Relaxed structures from a DFT study of interstitial H at the As core of the 90° Shockley partial in GaAs (F-43m)

They can include metastable forms and reference structures, such as a clean host or a free molecule. Learned potentials proposed many of the starting structures, and made any amorphous part.

The defect in the dipole's cell (As288Ga288H, charge -1), relaxed in r2SCAN:
577
Lattice="19.6274 -19.6999 0.0151 21.968 19.6999 -0.0305 0 0 16.0337" pbc="T T T"
As 22.626 -13.536 0.006
Ga 18.003 -12.709 0.007
As 10.982 -10.253 0.014
As 17.972 -10.248 0.006
As 24.881 -10.231 0.002
Ga 20.293 -9.431 0.007
As 20.329 -6.973 0.01
As 27.205 -6.982 0.007
Ga 29.511 -6.194 0.024
Ga 8.597 -6.117 0.013
Ga 15.705 -6.139 0.001
Ga 22.647 -6.148 0.01
As 8.505 -3.66 0.014
As 15.833 -3.684 -0.001
As 22.77 -3.689 0.013
As 29.564 -3.738 0.019
Ga 3.814 -2.865 0.008
Ga 18.194 -2.868 0.009
Ga 25.094 -2.862 0.013
As 18.538 -0.425 0.012
Ga 1.115 0.417 0.012
Ga 20.864 0.418 0.009
As 21.143 2.868 0.006
As 14.357 3.001 -0.006
Ga 16.64 3.749 0.005
Ga 23.476 3.702 0.009
As 30.6 6.114 0.01
As 16.711 6.184 0.006
As 23.584 6.159 0.003
Ga 19.004 6.99 0
Ga 25.915 6.972 0.007
Ga 32.939 6.957 -0.012
As 12.131 9.418 -0.006
As 19.024 9.437 -0.001
As 25.948 9.434 -0.003
Ga 14.437 10.185 0.01
Ga 21.321 10.264 -0.008
Ga 28.274 10.259 0.004
As 14.419 12.615 0.033
As 21.284 12.719 -0.017
As 28.248 12.724 -0.012
Ga 23.586 13.544 -0.018
As 3.455 -0.414 0.072
Ga 7.912 0.399 0.056
Ga 30.585 3.632 0.05
Ga 31.882 -3.032 0.164
Ga 13.883 0.619 0.274
As 32.461 -0.639 0.584
Ga 11.641 0.611 1.305
As 34.751 -0.616 1.684
Ga 12.179 -6.051 1.941
As 12.241 -3.569 1.851
As 10.968 2.933 1.897
Ga 8.704 7.018 1.947
As 16.982 -16.816 2.001
Ga 19.287 -15.983 2.009
As 19.172 -13.531 2.008
As 26.047 -13.501 1.989
Ga 14.47 -12.747 2.008
Ga 21.479 -12.71 2.008
As 14.468 -10.263 2.004
As 21.445 -10.255 2.008
As 28.305 -10.25 1.994
Ga 30.61 -9.489 2.009
Ga 9.818 -9.393 2.024
Ga 16.803 -9.433 2.013
Ga 23.747 -9.423 2.01
As 30.6 -7.06 2.025
As 16.844 -6.964 2.02
As 23.779 -6.972 2.012
As 9.83 -6.9 2.012
Ga 19.182 -6.151 2.016
Ga 26.084 -6.154 2.011
As 5.028 -3.67 2.021
As 19.313 -3.691 2.024
As 26.187 -3.699 2.018
Ga 35.117 -3.038 1.977
Ga 21.654 -2.856 2.018
Ga 28.501 -2.905 2.031
Ga 14.684 -2.81 1.981
As 21.993 -0.41 2.007
As 28.776 -0.445 2.022
Ga 17.497 0.408 2.037
Ga 24.365 0.418 1.986
Ga 39.286 0.433 1.955
As 4.24 2.874 1.996
As 17.716 2.866 2.008
As 24.642 2.87 2.002
Ga 34.149 3.564 1.984
Ga 20.02 3.696 2.011
Ga 27.018 3.657 2.02
Ga 6.493 3.758 1.959
Ga 13.21 3.821 1.971
As 27.091 6.132 2.004
As 34.102 6.069 1.983
As 13.27 6.24 2.003
As 20.129 6.152 2.005
Ga 29.438 6.938 2.033
Ga 15.576 6.982 2.011
Ga 22.437 6.985 2.006
As 15.583 9.417 2.021
As 22.473 9.444 1.999
As 29.464 9.428 2.007
Ga 17.871 10.241 2.003
Ga 24.788 10.271 1.999
As 17.833 12.689 1.997
As 24.763 12.732 1.99
Ga 20.118 13.523 1.987
Ga 27.081 13.569 1.995
As 20.01 15.976 1.97
Ga 22.288 16.816 1.971
As 21.969 19.274 1.975
Ga 32.908 -6.344 2.071
Ga 7.348 -2.791 2.06
As 15.207 -0.4 2.062
Ga 4.653 0.425 2.061
As 31.699 2.79 2.087
As 32.888 -3.934 2.155
As 7.035 -0.337 2.201
Ga 31.046 0.408 2.246
As 11.754 -0.362 3.633
H 33.264 -0.689 3.701
Ga 11.192 -2.751 3.911
As 38.109 -0.431 3.904
Ga 35.733 0.401 3.87
Ga 9.858 3.806 3.925
As 9.847 6.238 3.943
As 20.442 -16.821 4.012
Ga 22.734 -15.99 4.017
As 15.675 -13.547 4.008
As 22.623 -13.538 4.013
Ga 17.998 -12.719 4.011
Ga 24.914 -12.71 4.008
As 10.982 -10.269 4.02
As 17.973 -10.26 4.011
As 24.873 -10.263 4.012
Ga 27.168 -9.453 4.003
Ga 13.303 -9.391 4
Ga 20.293 -9.438 4.012
As 20.334 -6.981 4.014
As 27.17 -7.018 4.017
As 13.324 -6.901 3.98
Ga 29.468 -6.255 4.028
Ga 15.68 -6.111 4.02
Ga 22.649 -6.146 4.016
Ga 8.675 -6.003 4.022
As 36.236 -3.76 4.016
As 22.776 -3.693 4.016
As 15.777 -3.645 4.031
As 8.701 -3.495 4.027
Ga 3.787 -2.877 4.012
Ga 18.16 -2.851 4.022
Ga 25.096 -2.86 4.03
As 3.448 -0.421 4.013
As 25.415 -0.418 4.018
Ga 1.132 0.423 3.988
Ga 14.052 0.395 4.048
Ga 20.865 0.417 4.03
As 28.149 2.817 4.047
As 35.409 2.844 3.977
As 14.284 2.869 3.958
As 21.155 2.869 4.009
As 7.574 3.001 3.988
Ga 16.58 3.68 4.005
Ga 23.491 3.697 4.009
Ga 37.745 3.694 3.968
As 16.682 6.135 4.012
As 23.597 6.161 4.003
Ga 32.938 6.934 3.999
Ga 12.137 7.023 4.004
Ga 18.982 6.959 4.007
Ga 25.928 6.984 4.003
As 19.012 9.412 4.003
As 12.13 9.45 4.01
As 25.971 9.456 3.997
Ga 14.442 10.196 4.034
Ga 21.31 10.249 4.002
Ga 28.302 10.297 4.003
As 21.274 12.705 3.992
As 28.308 12.783 3.993
Ga 16.686 13.488 4.007
Ga 23.574 13.532 3.99
As 23.459 15.987 3.979
Ga 18.855 16.814 3.967
As 29.453 -3.832 4.06
Ga 31.726 -3.119 4.142
As 18.517 -0.408 4.08
Ga 27.772 0.355 4.134
Ga 30.551 3.59 4.108
As 30.598 6.084 4.059
As 14.424 12.622 4.064
As 31.852 -0.685 4.271
Ga 8.074 0.612 4.287
Ga 10.311 0.602 5.327
Ga 39.262 0.419 5.928
As 10.941 2.926 5.905
As 16.958 -16.825 6.007
Ga 19.271 -15.995 6.014
As 19.163 -13.539 6.018
As 26.047 -13.498 6.025
Ga 14.498 -12.714 6.012
Ga 21.472 -12.718 6.018
As 21.437 -10.261 6.019
As 28.312 -10.25 6.004
As 14.481 -10.244 6.001
Ga 30.612 -9.464 6.028
Ga 9.816 -9.399 6.023
Ga 16.813 -9.428 6.013
Ga 23.74 -9.428 6.013
As 16.852 -6.968 6.01
As 23.769 -6.978 6.022
As 30.606 -7.034 6.038
As 9.828 -6.906 6.023
Ga 19.187 -6.154 6.015
Ga 26.074 -6.162 6.023
Ga 12.174 -6.055 6.004
As 5.003 -3.7 6.008
As 19.314 -3.7 6.013
As 26.168 -3.719 6.037
As 12.228 -3.567 6.003
Ga 21.651 -2.866 6.016
Ga 35.091 -2.92 6.011
Ga 7.309 -2.811 6.009
Ga 28.441 -2.82 6.047
As 29.034 -0.478 6.033
As 34.862 -0.454 5.966
As 21.973 -0.419 6.023
Ga 4.476 0.416 6.049
Ga 24.295 0.424 6.011
As 4.237 2.88 6.009
As 17.695 2.861 6.014
As 24.622 2.875 6.019
Ga 13.232 3.715 5.971
Ga 20.013 3.682 6.009
Ga 26.983 3.697 6.024
Ga 34.208 3.654 6.024
Ga 6.5 3.761 6.017
As 20.124 6.143 6.01
As 34.145 6.128 6.002
As 13.257 6.164 5.991
As 27.074 6.16 6.017
Ga 8.711 7.011 5.964
Ga 15.556 6.956 6.017
Ga 22.437 6.972 6.007
Ga 29.421 6.961 6.038
As 15.577 9.397 6.033
As 22.471 9.432 6.003
As 29.458 9.442 6.014
Ga 17.87 10.221 6.006
Ga 24.785 10.255 6.001
As 17.84 12.668 5.998
As 24.753 12.715 5.992
Ga 20.118 13.528 5.994
Ga 27.069 13.545 5.99
As 20.01 15.986 5.979
Ga 22.291 16.826 5.982
As 21.987 19.287 5.961
Ga 32.906 -6.279 6.083
As 32.879 -3.85 6.14
Ga 14.639 -2.783 6.058
As 6.755 -0.401 6.09
Ga 17.32 0.416 6.076
As 31.875 2.78 6.119
As 14.926 -0.333 6.199
Ga 32.538 0.394 6.369
As 10.201 -0.387 7.635
Ga 10.816 -2.775 7.91
Ga 27.74 0.363 7.881
Ga 35.973 0.4 7.915
Ga 9.874 3.774 7.925
As 20.434 -16.824 8.02
Ga 22.725 -15.994 8.022
As 15.68 -13.531 8.02
As 22.626 -13.537 8.022
Ga 18.001 -12.709 8.024
Ga 24.908 -12.674 8.016
As 10.976 -10.264 8.03
As 17.969 -10.25 8.023
As 24.88 -10.232 8.018
Ga 13.309 -9.423 8.009
Ga 20.289 -9.434 8.023
Ga 27.183 -9.429 8.008
As 20.321 -6.978 8.026
As 27.202 -6.985 8.023
As 13.352 -6.948 7.987
Ga 22.637 -6.151 8.025
Ga 29.503 -6.19 8.04
Ga 8.597 -6.117 8.028
Ga 15.701 -6.143 8.017
As 36.236 -3.797 7.991
As 8.505 -3.66 8.029
As 15.828 -3.687 8.014
As 22.749 -3.697 8.031
As 29.544 -3.745 8.036
Ga 3.815 -2.865 8.024
Ga 18.189 -2.872 8.021
Ga 25.063 -2.86 8.021
As 18.527 -0.428 8.022
As 25.383 -0.417 8.015
As 38.259 -0.438 7.976
Ga 1.12 0.418 8.031
Ga 20.847 0.418 8.01
As 28.134 2.82 8.013
As 35.446 2.827 8.013
As 7.631 2.881 7.997
As 21.14 2.867 8.019
As 14.359 3 8.009
Ga 16.642 3.746 8.019
Ga 23.474 3.7 8.018
Ga 37.754 3.713 7.996
As 30.591 6.076 8.032
As 9.842 6.209 7.962
As 16.712 6.181 8.021
As 23.583 6.158 8.017
Ga 32.925 6.942 8.004
Ga 12.139 6.985 7.992
Ga 19.006 6.988 8.015
Ga 25.912 6.976 8.021
As 12.133 9.417 8.001
As 19.026 9.435 8.014
As 25.947 9.437 8.012
Ga 14.432 10.204 8.037
Ga 21.323 10.262 8.007
Ga 28.274 10.257 8.019
As 21.285 12.717 7.998
As 28.249 12.723 8.003
Ga 16.692 13.463 7.999
Ga 23.587 13.543 7.997
As 23.479 15.998 7.986
Ga 18.856 16.796 7.99
As 3.458 -0.414 8.089
Ga 7.912 0.399 8.071
Ga 30.541 3.575 8.078
As 14.409 12.641 8.072
Ga 31.85 -3.03 8.197
Ga 13.886 0.617 8.288
As 32.39 -0.64 8.674
Ga 11.643 0.61 9.32
As 34.696 -0.617 9.732
As 12.24 -3.569 9.867
As 10.969 2.932 9.912
As 16.988 -16.816 10.017
Ga 19.29 -15.982 10.026
As 19.173 -13.531 10.024
As 26.047 -13.503 10.005
Ga 14.466 -12.748 10.025
Ga 21.479 -12.712 10.024
As 14.464 -10.265 10.021
As 21.442 -10.258 10.024
As 28.307 -10.255 10.007
Ga 30.617 -9.504 10.019
Ga 9.815 -9.393 10.037
Ga 16.799 -9.435 10.029
Ga 23.744 -9.428 10.026
As 30.606 -7.08 10.025
As 16.837 -6.967 10.036
As 23.77 -6.978 10.027
As 9.829 -6.9 10.027
Ga 19.175 -6.155 10.033
Ga 26.075 -6.164 10.024
Ga 12.178 -6.052 9.957
As 5.029 -3.669 10.036
As 19.297 -3.696 10.042
As 26.162 -3.711 10.023
Ga 35.103 -3.03 10.002
Ga 21.632 -2.861 10.032
Ga 28.469 -2.915 10.038
Ga 14.683 -2.811 9.998
As 28.717 -0.457 9.966
As 21.922 -0.41 10.036
Ga 24.258 0.43 10.003
Ga 39.307 0.434 9.986
As 4.24 2.873 10.012
As 17.716 2.863 10.024
As 24.62 2.874 10.025
Ga 34.143 3.568 10.009
Ga 20.019 3.693 10.027
Ga 26.996 3.673 10.023
Ga 6.494 3.756 9.975
Ga 13.212 3.82 9.987
As 20.129 6.15 10.02
As 27.08 6.142 10.025
As 34.095 6.07 10.001
As 13.27 6.239 10.018
Ga 29.432 6.933 10.042
Ga 8.705 7.015 9.963
Ga 15.577 6.979 10.025
Ga 22.437 6.984 10.021
As 15.585 9.414 10.035
As 22.474 9.443 10.014
As 29.462 9.425 10.021
Ga 17.874 10.236 10.019
Ga 24.788 10.271 10.014
As 17.838 12.683 10.012
As 24.764 12.732 10.006
Ga 20.122 13.52 10.005
Ga 27.082 13.569 10.01
As 20.016 15.972 9.989
Ga 22.294 16.815 9.989
As 21.984 19.273 9.998
Ga 32.893 -6.303 10.117
Ga 7.349 -2.791 10.076
As 15.207 -0.401 10.079
Ga 4.657 0.425 10.077
Ga 17.497 0.406 10.054
As 31.693 2.757 10.126
As 32.855 -3.875 10.221
As 7.038 -0.337 10.217
Ga 30.982 0.383 10.403
As 11.755 -0.362 11.65
Ga 35.709 0.412 11.846
Ga 11.193 -2.75 11.928
As 38.094 -0.429 11.911
Ga 9.858 3.804 11.941
As 20.444 -16.823 12.028
Ga 22.735 -15.992 12.034
As 15.677 -13.543 12.023
As 22.621 -13.542 12.029
Ga 18 -12.718 12.026
Ga 24.912 -12.718 12.024
As 10.98 -10.263 12.036
As 17.972 -10.259 12.028
As 24.867 -10.273 12.027
Ga 27.162 -9.473 12.017
Ga 13.303 -9.389 12.017
Ga 20.292 -9.44 12.028
As 20.328 -6.983 12.031
As 27.158 -7.042 12.027
As 13.322 -6.9 11.997
Ga 29.468 -6.33 12.029
Ga 22.642 -6.152 12.029
Ga 15.679 -6.111 12.039
Ga 8.675 -6.002 12.038
As 29.453 -3.917 12.022
As 36.244 -3.769 12.022
As 22.758 -3.698 12.031
As 8.702 -3.494 12.044
Ga 3.792 -2.878 12.029
Ga 18.155 -2.852 12.044
Ga 25.073 -2.872 12.025
As 3.457 -0.422 12.031
As 25.332 -0.419 12.019
Ga 1.144 0.423 12.008
Ga 27.64 0.394 11.953
As 28.139 2.826 12.05
As 14.283 2.869 11.976
As 21.146 2.871 12.033
As 35.418 2.854 11.989
As 7.574 2.999 12.005
Ga 16.581 3.676 12.021
Ga 23.478 3.707 12.027
Ga 37.754 3.699 11.981
As 16.684 6.13 12.026
As 9.847 6.235 11.959
As 23.592 6.168 12.024
Ga 32.935 6.942 12.014
Ga 12.138 7.018 12.021
Ga 18.983 6.956 12.024
Ga 25.923 6.992 12.022
As 12.13 9.444 12.027
As 19.015 9.408 12.019
As 25.969 9.461 12.017
Ga 14.442 10.189 12.046
Ga 21.312 10.246 12.019
Ga 28.301 10.3 12.017
As 21.278 12.702 12.009
As 28.308 12.785 12.008
Ga 16.693 13.48 12.021
Ga 23.578 13.531 12.007
As 23.464 15.985 11.996
Ga 18.858 16.818 11.98
As 15.773 -3.645 12.051
As 18.501 -0.409 12.109
Ga 14.053 0.395 12.067
Ga 20.841 0.42 12.068
Ga 30.562 3.601 12.125
As 30.593 6.092 12.075
As 14.429 12.616 12.076
Ga 31.668 -3.049 12.224
Ga 8.075 0.611 12.304
As 31.146 -0.644 12.73
Ga 10.311 0.601 13.345
As 28.868 -0.614 13.81
As 34.808 -0.48 13.884
Ga 39.261 0.419 13.929
As 10.94 2.925 13.923
As 16.963 -16.825 14.02
Ga 19.275 -15.996 14.029
As 19.163 -13.54 14.034
As 26.046 -13.501 14.043
Ga 14.508 -12.703 14.028
Ga 21.471 -12.721 14.035
As 21.434 -10.265 14.035
As 28.31 -10.256 14.022
As 14.486 -10.234 14.018
Ga 30.612 -9.48 14.048
Ga 9.817 -9.394 14.04
Ga 16.817 -9.423 14.03
Ga 23.736 -9.439 14.029
As 16.856 -6.964 14.027
As 23.759 -6.99 14.036
As 9.829 -6.902 14.041
Ga 19.19 -6.152 14.034
Ga 26.065 -6.195 14.034
Ga 12.175 -6.053 14.022
As 5.004 -3.701 14.026
As 19.317 -3.697 14.033
As 26.131 -3.749 14.039
As 12.228 -3.566 14.022
Ga 28.433 -3.017 14.011
Ga 21.655 -2.863 14.039
Ga 35.086 -2.946 14.006
Ga 7.31 -2.812 14.027
Ga 24.3 0.437 14.04
As 4.236 2.879 14.027
As 17.693 2.862 14.036
As 24.616 2.883 14.036
Ga 13.231 3.715 13.99
Ga 20.01 3.685 14.033
Ga 26.975 3.696 14.027
Ga 34.232 3.687 14.031
Ga 6.5 3.759 14.034
As 20.122 6.145 14.031
As 13.256 6.164 14.011
As 27.075 6.16 14.032
As 34.155 6.152 14.014
Ga 15.558 6.948 14.03
Ga 8.71 7.006 13.981
Ga 22.434 6.975 14.028
Ga 29.418 6.975 14.049
As 15.581 9.387 14.042
As 22.47 9.433 14.023
As 29.456 9.452 14.029
Ga 17.872 10.217 14.022
Ga 24.785 10.257 14.021
As 17.846 12.663 14.012
As 24.754 12.716 14.012
Ga 20.122 13.527 14.008
Ga 27.07 13.545 14.008
As 20.014 15.985 13.989
Ga 22.295 16.826 13.996
As 21.987 19.286 13.972
As 30.605 -7.051 14.057
Ga 32.905 -6.299 14.087
As 32.877 -3.868 14.144
Ga 14.639 -2.782 14.078
As 6.756 -0.401 14.109
As 21.98 -0.416 14.051
Ga 4.479 0.416 14.069
Ga 17.316 0.417 14.105
As 31.908 2.819 14.134
As 14.923 -0.332 14.222
Ga 32.574 0.431 14.38
As 10.201 -0.387 15.653
Ga 35.946 0.392 15.847
Ga 10.815 -2.775 15.929
Ga 9.873 3.774 15.943
As 20.433 -16.824 16.037
Ga 22.724 -15.994 16.04
As 15.681 -13.531 16.036
Ga 24.908 -12.674 16.034
Ga 13.315 -9.416 16.027
Ga 27.185 -9.429 16.026
As 13.356 -6.943 16.005
As 36.239 -3.799 15.993
As 25.503 -0.419 15.979
As 38.241 -0.437 15.965
Ga 27.892 0.417 15.972
As 35.448 2.825 16.012
As 7.63 2.881 16.015
As 28.184 2.859 16.008
Ga 37.758 3.71 16.008
As 9.84 6.208 15.981
Ga 12.137 6.986 16.013
Ga 16.694 13.459 16.008
As 23.478 15.999 16.003
Ga 18.858 16.797 15.995
